Relaxed structures from a DFT study of O at the coincidence interface of Mo(110) with β-Si3N4(0001)

They can include metastable forms and reference structures, such as a clean host or a free molecule. Learned potentials proposed many of the starting structures, and made any amorphous part.

A slab (Mo90N64OSi48), relaxed in r2SCAN with the first 43 atoms held:
203
Lattice="0 7.7175 0 -13.6428 0 0 0 0 36.51" pbc="T T F"
N -2.222 1.028 15.489
N -11.529 1.501 15.456
N -6.637 1.457 15.515
Si -1.19 2.458 15.539
N -9.056 4.964 15.523
N -4.761 5.199 15.489
N -13.46 5.405 15.544
Si -8.401 1.648 15.637
Si -4.013 3.615 15.604
N -2.261 3.849 15.639
Si -1.586 5.47 15.646
Si -10.848 7.625 15.613
Si -7.99 6.339 15.655
N -9.079 0.025 15.752
Si -12.052 2.371 16.849
Si -2.784 0.249 16.934
Si -5.623 1.343 16.92
N -0.108 2.521 16.851
Si -5.175 6.053 16.932
N -4.514 7.683 16.855
N -8.998 2.539 17.006
N -4.45 2.666 16.996
N -11.335 4.028 17.02
Si -9.538 4.213 17.011
Si -12.49 5.491 16.966
N -6.906 6.341 17.044
N -11.491 6.929 17.059
N -2.11 6.243 17.164
Mo -10.009 7.399 18.808
Mo -0.08 2.378 18.908
Mo -10.734 2.497 18.911
Mo -8.019 2.453 18.875
Mo -2.741 2.455 18.899
Mo -0.84 5.131 18.929
Mo -3.559 5.167 18.913
Mo -12.633 7.645 18.93
Mo -7.268 7.608 18.887
Mo -5.392 2.706 18.978
Mo -6.336 5.132 18.998
Mo -1.684 7.586 19.049
Mo -4.545 7.692 19.109
Mo -11.815 4.852 19.179
Mo -9.018 5.067 19.243
O -8.73 2.619 5.559
N -2.402 3.776 6.509
N -9.103 0.087 6.73
N -1.865 0.243 6.821
Si -8.308 1.749 6.802
N -11.629 1.416 6.908
N -4.863 5.217 6.927
N -6.674 1.403 6.966
N -9.183 5.055 6.978
Si -10.759 0.083 7.12
Si -3.94 3.899 7.085
N -0.077 5.222 7.124
Si -0.965 3.718 7.228
Si -8.285 6.372 7.156
Si -1.326 6.446 7.175
Si -12.093 2.291 8.243
Si -5.31 6.118 8.249
N -4.581 0.022 8.257
Si -2.838 0.131 8.274
Si -5.631 1.435 8.254
N -8.901 2.485 8.345
N -0.221 2.643 8.325
N -4.48 2.805 8.334
N -11.4 3.906 8.272
Si -9.616 4.077 8.259
N -11.394 6.722 8.348
Si -12.42 5.294 8.369
N -7.074 6.387 8.383
N -2.218 6.227 8.602
N -2.275 1.01 9.731
Si -1.248 2.414 9.742
N -9.125 0.032 9.777
N -11.674 1.438 9.765
N -6.591 1.488 9.786
Si -8.355 1.656 9.751
Si -4.073 3.684 9.789
N -2.282 3.829 9.78
N -9.123 4.9 9.806
N -4.858 5.26 9.782
N -13.416 5.356 9.849
Si -8.08 6.312 9.828
Si -10.889 7.58 9.817
Si -1.556 5.425 9.912
N -4.564 0.006 11.213
Si -2.805 0.186 11.184
Si -5.613 1.43 11.198
Si -12.126 2.292 11.187
N -0.251 2.425 11.2
N -8.865 2.471 11.244
N -4.538 2.831 11.242
Si -9.62 4.064 11.221
Si -5.306 6.119 11.203
N -11.392 3.893 11.252
Si -12.423 5.316 11.262
N -7.071 6.314 11.267
N -2.056 6.307 11.324
N -11.374 6.732 11.271
N -2.282 1.025 12.641
N -11.61 1.45 12.64
Si -1.234 2.444 12.638
N -9.091 0.031 12.748
N -6.601 1.465 12.663
Si -8.364 1.639 12.683
Si -4.036 3.672 12.676
N -2.273 3.863 12.709
N -9.103 4.909 12.683
N -13.424 5.347 12.714
N -4.816 5.256 12.658
Si -1.555 5.47 12.743
Si -8.05 6.324 12.711
Si -10.846 7.58 12.698
Si -12.103 2.327 14.041
N -4.564 0.001 14.126
Si -2.805 0.189 14.068
Si -5.608 1.427 14.078
N -0.224 2.451 14.074
N -4.522 2.811 14.129
Si -9.602 4.082 14.116
Si -12.418 5.354 14.122
Si -5.289 6.106 14.085
N -8.861 2.479 14.153
N -11.379 3.932 14.166
N -7.045 6.316 14.163
N -2.076 6.307 14.188
N -11.358 6.76 14.172
Mo -11.741 1.156 21.085
Mo -9.005 1.2 21.112
Mo -1.758 3.775 21.105
Mo -13.568 6.317 21.148
Mo -6.295 1.24 21.183
Mo -3.562 1.244 21.163
Mo -0.847 1.193 21.211
Mo -12.668 3.71 21.195
Mo -7.189 3.769 21.234
Mo -4.474 3.812 21.184
Mo -10.842 6.345 21.193
Mo -2.661 6.338 21.178
Mo -8.094 6.412 21.231
Mo -5.403 6.359 21.187
Mo -9.902 3.723 21.251
Mo -13.573 2.464 23.395
Mo -10.839 2.467 23.405
Mo -8.106 2.478 23.422
Mo -5.372 2.491 23.408
Mo -2.656 2.498 23.403
Mo -11.758 5.053 23.409
Mo -9.029 5.063 23.431
Mo -6.299 5.058 23.419
Mo -3.564 5.066 23.401
Mo -0.835 5.051 23.395
Mo -12.655 7.618 23.408
Mo -9.943 7.635 23.399
Mo -7.205 7.641 23.4
Mo -4.472 7.639 23.413
Mo -1.747 7.631 23.392
Mo -11.754 1.195 25.629
Mo -9.023 1.199 25.643
Mo -6.293 1.204 25.641
Mo -3.561 1.202 25.63
Mo -0.836 1.2 25.625
Mo -12.661 3.768 25.632
Mo -9.934 3.769 25.634
Mo -7.201 3.774 25.644
Mo -4.472 3.777 25.641
Mo -1.744 3.771 25.627
Mo -13.573 6.343 25.63
Mo -10.843 6.345 25.644
Mo -8.115 6.349 25.646
Mo -2.653 6.345 25.633
Mo -5.382 6.353 25.639
Mo -13.571 2.485 27.871
Mo -10.843 2.488 27.88
Mo -8.116 2.487 27.88
Mo -5.381 2.485 27.879
Mo -2.653 2.485 27.873
Mo -11.754 5.057 27.874
Mo -9.022 5.062 27.883
Mo -6.293 5.058 27.881
Mo -3.564 5.058 27.875
Mo -0.836 5.058 27.875
Mo -12.663 7.632 27.876
Mo -9.936 7.631 27.878
Mo -7.204 7.633 27.882
Mo -4.475 7.629 27.878
Mo -1.748 7.63 27.875
Mo -11.756 1.201 30.004
Mo -9.025 1.202 30.006
Mo -6.293 1.199 30.004
Mo -3.561 1.201 30.006
Mo -0.837 1.201 30.004
Mo -12.66 3.773 30.006
Mo -9.937 3.772 30.005
Mo -7.202 3.774 30.005
Mo -4.47 3.773 30.003
Mo -1.742 3.774 30
Mo -13.572 6.344 30.003
Mo -10.843 6.347 30.007
Mo -8.116 6.343 30.005
Mo -5.383 6.346 30.004
Mo -2.655 6.347 30.002

A slab (Mo90N64OSi48), relaxed in r2SCAN with the first 43 atoms held:
203
Lattice="0 7.7175 0 -13.6428 0 0 0 0 36.51" pbc="T T F"
N -2.222 1.028 15.489
N -11.529 1.501 15.456
N -6.637 1.457 15.515
Si -1.19 2.458 15.539
N -9.056 4.964 15.523
N -4.761 5.199 15.489
N -13.46 5.405 15.544
Si -8.401 1.648 15.637
Si -4.013 3.615 15.604
N -2.261 3.849 15.639
Si -1.586 5.47 15.646
Si -10.848 7.625 15.613
Si -7.99 6.339 15.655
N -9.079 0.025 15.752
Si -12.052 2.371 16.849
Si -2.784 0.249 16.934
Si -5.623 1.343 16.92
N -0.108 2.521 16.851
Si -5.175 6.053 16.932
N -4.514 7.683 16.855
N -8.998 2.539 17.006
N -4.45 2.666 16.996
N -11.335 4.028 17.02
Si -9.538 4.213 17.011
Si -12.49 5.491 16.966
N -6.906 6.341 17.044
N -11.491 6.929 17.059
N -2.11 6.243 17.164
Mo -10.009 7.399 18.808
Mo -0.08 2.378 18.908
Mo -10.734 2.497 18.911
Mo -8.019 2.453 18.875
Mo -2.741 2.455 18.899
Mo -0.84 5.131 18.929
Mo -3.559 5.167 18.913
Mo -12.633 7.645 18.93
Mo -7.268 7.608 18.887
Mo -5.392 2.706 18.978
Mo -6.336 5.132 18.998
Mo -1.684 7.586 19.049
Mo -4.545 7.692 19.109
Mo -11.815 4.852 19.179
Mo -9.018 5.067 19.243
O -7.069 6.196 5.556
N -2.367 3.695 6.485
N -9.096 0.032 6.737
N -1.843 0.245 6.829
Si -8.033 6.225 6.802
N -11.592 1.387 6.922
N -6.642 1.498 6.928
N -9.167 5.001 6.958
N -4.753 5.214 6.962
Si -8.236 1.456 7.124
Si -3.886 3.861 7.088
N -0.067 5.209 7.13
Si -10.741 0.043 7.15
Si -0.945 3.696 7.229
Si -1.302 6.451 7.186
N -4.582 0.024 8.239
Si -5.616 1.443 8.242
Si -12.085 2.261 8.248
Si -5.33 6.12 8.238
Si -2.84 0.125 8.268
N -0.205 2.625 8.331
N -4.463 2.796 8.339
N -11.398 3.881 8.277
Si -9.624 4.095 8.263
N -7.076 6.327 8.344
N -8.921 2.453 8.361
Si -12.418 5.27 8.382
N -11.374 6.684 8.367
N -2.208 6.222 8.599
N -2.273 1.002 9.729
Si -1.244 2.403 9.742
N -9.115 0.026 9.782
N -11.667 1.418 9.773
N -6.591 1.492 9.781
Si -8.354 1.638 9.813
Si -4.069 3.69 9.788
N -2.273 3.822 9.772
N -9.125 4.884 9.797
N -4.846 5.261 9.781
Si -8.06 6.291 9.757
Si -10.875 7.562 9.83
N -13.414 5.346 9.855
Si -1.555 5.418 9.913
N -4.566 0.003 11.21
Si -2.807 0.181 11.182
Si -5.606 1.429 11.196
Si -12.126 2.281 11.19
N -0.25 2.416 11.201
N -4.535 2.831 11.24
Si -9.626 4.071 11.223
Si -5.314 6.114 11.194
N -7.078 6.305 11.243
N -8.868 2.475 11.262
N -11.394 3.884 11.252
Si -12.424 5.307 11.269
N -2.054 6.303 11.323
N -11.366 6.719 11.281
N -2.282 1.021 12.64
N -11.609 1.444 12.643
Si -1.235 2.44 12.638
N -9.089 0.031 12.748
N -6.6 1.465 12.661
Si -8.362 1.637 12.699
Si -4.038 3.673 12.674
N -2.274 3.861 12.707
N -9.106 4.911 12.68
N -13.425 5.344 12.717
N -4.819 5.255 12.656
Si -1.557 5.467 12.743
Si -8.045 6.323 12.692
Si -10.843 7.575 12.703
Si -12.104 2.325 14.041
N -4.564 0 14.126
Si -2.806 0.188 14.068
Si -5.606 1.427 14.078
N -0.225 2.45 14.073
N -4.522 2.81 14.128
Si -9.602 4.086 14.116
Si -12.418 5.352 14.124
Si -5.291 6.104 14.082
N -8.861 2.482 14.157
N -11.379 3.931 14.164
N -7.047 6.315 14.157
N -2.076 6.305 14.188
N -11.357 6.757 14.175
Mo -11.741 1.157 21.085
Mo -9.004 1.2 21.112
Mo -1.758 3.776 21.105
Mo -13.568 6.318 21.148
Mo -6.295 1.241 21.184
Mo -3.562 1.245 21.163
Mo -0.847 1.194 21.211
Mo -12.668 3.711 21.195
Mo -7.188 3.77 21.234
Mo -4.474 3.813 21.184
Mo -10.842 6.346 21.192
Mo -2.66 6.338 21.178
Mo -8.093 6.413 21.23
Mo -5.403 6.36 21.187
Mo -9.901 3.724 21.251
Mo -13.572 2.465 23.395
Mo -10.838 2.469 23.405
Mo -8.106 2.48 23.422
Mo -5.371 2.493 23.408
Mo -2.655 2.499 23.403
Mo -11.757 5.055 23.409
Mo -9.028 5.064 23.431
Mo -6.298 5.059 23.419
Mo -3.563 5.067 23.401
Mo -0.834 5.052 23.395
Mo -12.654 7.619 23.407
Mo -9.942 7.636 23.399
Mo -7.204 7.642 23.4
Mo -4.471 7.64 23.413
Mo -1.746 7.633 23.392
Mo -11.752 1.197 25.629
Mo -9.021 1.201 25.643
Mo -6.292 1.206 25.641
Mo -3.56 1.204 25.63
Mo -0.834 1.202 25.624
Mo -12.659 3.77 25.632
Mo -9.933 3.771 25.634
Mo -7.2 3.776 25.643
Mo -4.471 3.778 25.641
Mo -1.743 3.773 25.627
Mo -13.571 6.345 25.63
Mo -10.841 6.347 25.644
Mo -2.651 6.347 25.633
Mo -8.114 6.351 25.645
Mo -5.381 6.355 25.639
Mo -13.569 2.487 27.871
Mo -10.842 2.49 27.879
Mo -8.114 2.489 27.88
Mo -5.379 2.488 27.879
Mo -2.651 2.487 27.873
Mo -11.752 5.059 27.874
Mo -9.021 5.064 27.883
Mo -6.292 5.061 27.88
Mo -3.562 5.06 27.875
Mo -0.834 5.06 27.875
Mo -12.661 7.634 27.875
Mo -9.935 7.633 27.878
Mo -7.202 7.636 27.882
Mo -4.473 7.632 27.878
Mo -1.746 7.633 27.875
Mo -11.754 1.204 30.004
Mo -9.023 1.205 30.006
Mo -6.291 1.201 30.004
Mo -3.559 1.204 30.006
Mo -0.835 1.204 30.004
Mo -12.658 3.776 30.005
Mo -9.935 3.774 30.005
Mo -7.2 3.777 30.005
Mo -4.468 3.776 30.003
Mo -1.74 3.776 30
Mo -13.57 6.347 30.003
Mo -8.114 6.346 30.005
Mo -5.381 6.349 30.004
Mo -2.653 6.35 30.002
Mo -10.841 6.35 30.007

A slab (Mo89N64OSi48), relaxed in r2SCAN with the first 43 atoms held:
202
Lattice="0 7.7175 0 -13.6428 0 0 0 0 36.51" pbc="T T F"
N -2.222 1.028 15.489
N -11.529 1.501 15.456
N -6.637 1.457 15.515
Si -1.19 2.458 15.539
N -9.056 4.964 15.523
N -4.761 5.199 15.489
N -13.46 5.405 15.544
Si -8.401 1.648 15.637
Si -4.013 3.615 15.604
N -2.261 3.849 15.639
Si -1.586 5.47 15.646
Si -10.848 7.625 15.613
Si -7.99 6.339 15.655
N -9.079 0.025 15.752
Si -12.052 2.371 16.849
Si -2.784 0.249 16.934
Si -5.623 1.343 16.92
N -0.108 2.521 16.851
Si -5.175 6.053 16.932
N -4.514 7.683 16.855
N -8.998 2.539 17.006
N -4.45 2.666 16.996
N -11.335 4.028 17.02
Si -9.538 4.213 17.011
Si -12.49 5.491 16.966
N -6.906 6.341 17.044
N -11.491 6.929 17.059
N -2.11 6.243 17.164
Mo -10.009 7.399 18.808
Mo -0.08 2.378 18.908
Mo -10.734 2.497 18.911
Mo -8.019 2.453 18.875
Mo -2.741 2.455 18.899
Mo -0.84 5.131 18.929
Mo -3.559 5.167 18.913
Mo -12.633 7.645 18.93
Mo -7.268 7.608 18.887
Mo -5.392 2.706 18.978
Mo -6.336 5.132 18.998
Mo -1.684 7.586 19.049
Mo -4.545 7.692 19.109
Mo -11.815 4.852 19.179
Mo -9.018 5.067 19.243
N -2.412 3.798 6.495
N -9.099 0.03 6.711
N -1.875 0.231 6.807
N -11.56 1.438 6.893
N -6.641 1.446 6.902
N -9.152 4.948 6.906
N -4.889 5.224 6.891
Si -10.788 0.059 7.143
Si -8.219 1.484 7.144
Si -3.955 3.923 7.077
N -0.086 5.214 7.128
Si -8.271 6.265 7.149
Si -1.35 6.433 7.173
Si -0.993 3.718 7.251
N -4.594 0.027 8.235
Si -5.611 1.453 8.235
Si -12.101 2.284 8.238
Si -5.302 6.112 8.229
Si -2.849 0.131 8.268
N -0.219 2.625 8.311
N -4.471 2.809 8.321
N -11.402 3.899 8.254
Si -9.633 4.083 8.261
N -11.388 6.699 8.348
N -8.934 2.448 8.362
Si -12.442 5.279 8.378
N -7.089 6.367 8.371
N -2.234 6.224 8.6
N -2.278 1.005 9.721
Si -1.248 2.401 9.743
N -2.272 3.825 9.747
N -9.126 0.025 9.759
N -11.677 1.432 9.752
N -6.597 1.495 9.768
Si -8.354 1.641 9.826
Si -4.069 3.68 9.78
N -9.122 4.885 9.784
N -4.858 5.259 9.764
N -13.42 5.354 9.847
Si -8.072 6.302 9.832
Si -10.897 7.575 9.831
Si -1.566 5.427 9.912
N -4.568 0.005 11.194
Si -2.808 0.185 11.187
Si -5.608 1.43 11.198
Si -12.132 2.287 11.19
N -0.252 2.418 11.19
N -4.538 2.832 11.227
N -11.397 3.89 11.228
Si -9.634 4.072 11.23
Si -5.299 6.115 11.198
N -8.874 2.477 11.255
Si -12.432 5.312 11.271
N -7.072 6.308 11.254
N -2.06 6.305 11.317
N -11.372 6.726 11.267
N -2.284 1.023 12.634
N -11.61 1.449 12.631
Si -1.236 2.44 12.64
N -4.817 5.254 12.647
N -9.09 0.032 12.724
N -6.601 1.466 12.652
Si -8.361 1.639 12.705
Si -4.038 3.67 12.675
N -2.274 3.861 12.684
N -9.107 4.912 12.672
N -13.427 5.346 12.709
Si -1.56 5.469 12.746
Si -8.047 6.324 12.714
Si -10.847 7.579 12.706
Si -12.103 2.324 14.049
N -4.565 0 14.108
Si -2.805 0.191 14.077
Si -5.609 1.426 14.087
N -8.862 2.484 14.147
N -0.224 2.45 14.062
N -4.524 2.811 14.116
N -11.38 3.932 14.144
Si -9.604 4.089 14.126
Si -12.423 5.352 14.132
Si -5.284 6.102 14.091
N -7.045 6.315 14.15
N -2.078 6.306 14.178
N -11.358 6.758 14.162
Mo -11.742 1.158 21.083
Mo -9.003 1.2 21.111
Mo -1.76 3.776 21.106
Mo -13.57 6.318 21.148
Mo -6.294 1.239 21.183
Mo -3.564 1.246 21.163
Mo -0.849 1.192 21.205
Mo -12.673 3.707 21.188
Mo -9.903 3.725 21.25
Mo -7.19 3.766 21.233
Mo -4.479 3.812 21.184
Mo -10.841 6.346 21.189
Mo -2.665 6.337 21.178
Mo -8.095 6.411 21.232
Mo -5.406 6.36 21.186
Mo -13.573 2.464 23.39
Mo -10.843 2.464 23.397
Mo -8.11 2.475 23.417
Mo -5.374 2.49 23.413
Mo -2.658 2.499 23.397
Mo -0.84 5.049 23.392
Mo -11.758 5.054 23.408
Mo -9.027 5.06 23.43
Mo -6.299 5.057 23.425
Mo -3.568 5.069 23.396
Mo -12.66 7.617 23.402
Mo -9.944 7.636 23.4
Mo -7.202 7.638 23.399
Mo -4.475 7.636 23.417
Mo -1.751 7.634 23.391
Mo -11.754 1.192 25.623
Mo -9.018 1.198 25.639
Mo -6.297 1.207 25.636
Mo -3.566 1.185 25.633
Mo -0.84 1.197 25.621
Mo -12.663 3.767 25.618
Mo -9.933 3.77 25.637
Mo -7.195 3.783 25.644
Mo -4.478 3.774 25.644
Mo -1.752 3.766 25.619
Mo -13.575 6.341 25.625
Mo -10.85 6.347 25.63
Mo -8.123 6.347 25.64
Mo -2.658 6.34 25.633
Mo -5.388 6.351 25.649
Mo -13.567 2.485 27.86
Mo -10.849 2.481 27.863
Mo -8.101 2.477 27.89
Mo -5.371 2.488 27.85
Mo -2.656 2.477 27.86
Mo -9.028 5.045 27.853
Mo -0.841 5.047 27.852
Mo -11.753 5.063 27.872
Mo -6.309 5.058 27.896
Mo -3.594 5.076 27.878
Mo -12.668 7.626 27.87
Mo -9.925 7.626 27.879
Mo -7.181 7.611 27.881
Mo -4.491 7.634 27.892
Mo -1.75 7.627 27.876
Mo -7.211 3.721 29.945
Mo -4.486 3.704 29.947
Mo -11.749 1.177 29.998
Mo -9.058 1.223 30.031
Mo -6.267 1.162 30.046
Mo -3.578 1.244 29.965
Mo -0.811 1.232 29.994
Mo -9.94 3.749 29.987
Mo -12.663 3.805 29.992
Mo -1.744 3.767 29.978
Mo -10.803 6.339 29.984
Mo -2.579 6.335 29.97
Mo -13.627 6.354 30
Mo -8.163 6.322 30.061
O -7.599 0.187 31.16

A slab (Mo90N64OSi48), relaxed in r2SCAN with the first 43 atoms held:
203
Lattice="0 7.7175 0 -13.6428 0 0 0 0 36.51" pbc="T T F"
N -2.222 1.028 15.489
N -11.529 1.501 15.456
N -6.637 1.457 15.515
Si -1.19 2.458 15.539
N -9.056 4.964 15.523
N -4.761 5.199 15.489
N -13.46 5.405 15.544
Si -8.401 1.648 15.637
Si -4.013 3.615 15.604
N -2.261 3.849 15.639
Si -1.586 5.47 15.646
Si -10.848 7.625 15.613
Si -7.99 6.339 15.655
N -9.079 0.025 15.752
Si -12.052 2.371 16.849
Si -2.784 0.249 16.934
Si -5.623 1.343 16.92
N -0.108 2.521 16.851
Si -5.175 6.053 16.932
N -4.514 7.683 16.855
N -8.998 2.539 17.006
N -4.45 2.666 16.996
N -11.335 4.028 17.02
Si -9.538 4.213 17.011
Si -12.49 5.491 16.966
N -6.906 6.341 17.044
N -11.491 6.929 17.059
N -2.11 6.243 17.164
Mo -10.009 7.399 18.808
Mo -0.08 2.378 18.908
Mo -10.734 2.497 18.911
Mo -8.019 2.453 18.875
Mo -2.741 2.455 18.899
Mo -0.84 5.131 18.929
Mo -3.559 5.167 18.913
Mo -12.633 7.645 18.93
Mo -7.268 7.608 18.887
Mo -5.392 2.706 18.978
Mo -6.336 5.132 18.998
Mo -1.684 7.586 19.049
Mo -4.545 7.692 19.109
Mo -11.815 4.852 19.179
Mo -9.018 5.067 19.243
N -2.408 4.353 6.589
N -2.2 7.611 6.623
N -9.091 0.049 6.715
N -11.5 1.471 6.911
N -6.647 1.498 6.894
N -9.145 4.969 6.913
N -5.041 5.306 6.874
O -0.695 2.105 6.953
Si -0.919 3.714 7.048
Si -1.725 6.07 7.028
Si -10.778 0.063 7.149
Si -8.224 1.515 7.145
Si -4.022 4.088 7.092
N -0.087 5.204 7.095
Si -8.269 6.289 7.158
Si -2.874 0.044 8.196
Si -5.606 1.494 8.218
N -4.635 0.056 8.277
Si -11.979 2.303 8.272
N -0.165 2.59 8.341
N -4.427 2.863 8.259
N -11.394 3.938 8.271
Si -9.626 4.118 8.275
Si -12.483 5.307 8.342
Si -5.363 6.168 8.258
N -11.394 6.715 8.349
N -8.938 2.474 8.371
N -7.124 6.412 8.403
N -2.29 6.189 8.652
N -2.285 0.975 9.67
N -9.128 0.048 9.774
N -11.629 1.449 9.776
N -6.593 1.542 9.759
Si -8.352 1.667 9.83
Si -1.297 2.37 9.777
Si -4.059 3.695 9.775
N -2.272 3.805 9.778
N -9.126 4.906 9.801
N -13.423 5.334 9.837
N -4.892 5.255 9.762
Si -10.889 7.576 9.837
Si -1.566 5.417 9.915
Si -8.087 6.327 9.857
N -4.571 0.004 11.194
Si -2.807 0.169 11.16
Si -5.606 1.435 11.191
Si -12.124 2.291 11.204
N -0.25 2.409 11.183
N -4.533 2.833 11.215
N -11.398 3.893 11.238
Si -9.636 4.082 11.241
Si -5.305 6.117 11.203
N -8.871 2.492 11.264
Si -12.436 5.311 11.263
N -7.076 6.324 11.268
N -2.055 6.298 11.326
N -11.378 6.729 11.267
N -2.283 1.02 12.616
N -11.611 1.449 12.639
N -6.6 1.469 12.648
Si -1.238 2.438 12.641
N -4.82 5.251 12.647
N -9.093 0.038 12.729
Si -8.36 1.645 12.707
Si -4.036 3.668 12.671
N -2.272 3.859 12.692
N -9.11 4.921 12.681
N -13.425 5.343 12.707
Si -1.558 5.468 12.75
Si -8.049 6.331 12.725
Si -10.849 7.579 12.708
N -4.564 0 14.106
Si -2.803 0.193 14.069
Si -5.609 1.426 14.085
Si -12.104 2.325 14.054
N -0.225 2.448 14.061
N -8.862 2.486 14.149
N -4.523 2.81 14.114
N -11.381 3.932 14.147
Si -9.606 4.089 14.129
Si -12.424 5.352 14.131
Si -5.282 6.102 14.091
N -7.043 6.318 14.155
N -2.077 6.307 14.18
N -11.359 6.758 14.162
Mo -11.742 1.157 21.086
Mo -9.005 1.202 21.11
Mo -1.759 3.776 21.105
Mo -13.569 6.318 21.148
Mo -6.295 1.241 21.184
Mo -3.563 1.245 21.162
Mo -0.848 1.193 21.208
Mo -12.669 3.71 21.193
Mo -7.19 3.77 21.232
Mo -4.475 3.813 21.184
Mo -10.841 6.347 21.191
Mo -2.662 6.339 21.179
Mo -8.094 6.414 21.231
Mo -5.404 6.361 21.187
Mo -9.903 3.726 21.252
Mo -13.574 2.465 23.394
Mo -10.84 2.469 23.404
Mo -8.107 2.48 23.422
Mo -5.373 2.493 23.408
Mo -2.657 2.498 23.402
Mo -11.759 5.055 23.41
Mo -9.03 5.064 23.431
Mo -6.3 5.059 23.419
Mo -3.565 5.067 23.401
Mo -0.836 5.051 23.394
Mo -12.655 7.619 23.407
Mo -9.944 7.637 23.399
Mo -7.206 7.643 23.4
Mo -4.473 7.64 23.413
Mo -1.748 7.632 23.392
Mo -11.755 1.196 25.629
Mo -9.024 1.201 25.642
Mo -6.294 1.206 25.641
Mo -3.563 1.204 25.63
Mo -0.837 1.201 25.624
Mo -12.662 3.77 25.632
Mo -9.935 3.77 25.634
Mo -7.203 3.775 25.643
Mo -4.474 3.778 25.641
Mo -1.745 3.772 25.627
Mo -13.574 6.344 25.63
Mo -10.844 6.346 25.643
Mo -2.654 6.346 25.633
Mo -8.116 6.35 25.645
Mo -5.384 6.355 25.639
Mo -13.573 2.486 27.871
Mo -10.845 2.489 27.879
Mo -8.118 2.488 27.88
Mo -5.383 2.486 27.879
Mo -2.655 2.486 27.873
Mo -11.755 5.058 27.874
Mo -9.024 5.063 27.883
Mo -6.295 5.06 27.88
Mo -3.566 5.059 27.875
Mo -0.838 5.059 27.875
Mo -12.665 7.633 27.875
Mo -9.938 7.632 27.878
Mo -7.205 7.635 27.881
Mo -4.477 7.631 27.877
Mo -1.749 7.631 27.874
Mo -11.758 1.202 30.004
Mo -9.027 1.203 30.006
Mo -6.295 1.2 30.003
Mo -3.563 1.202 30.005
Mo -0.839 1.203 30.004
Mo -12.662 3.775 30.005
Mo -9.939 3.773 30.005
Mo -7.204 3.775 30.004
Mo -4.472 3.774 30.003
Mo -1.744 3.775 29.999
Mo -13.574 6.345 30.002
Mo -10.845 6.349 30.007
Mo -8.118 6.345 30.005
Mo -5.385 6.347 30.004
Mo -2.656 6.348 30.001
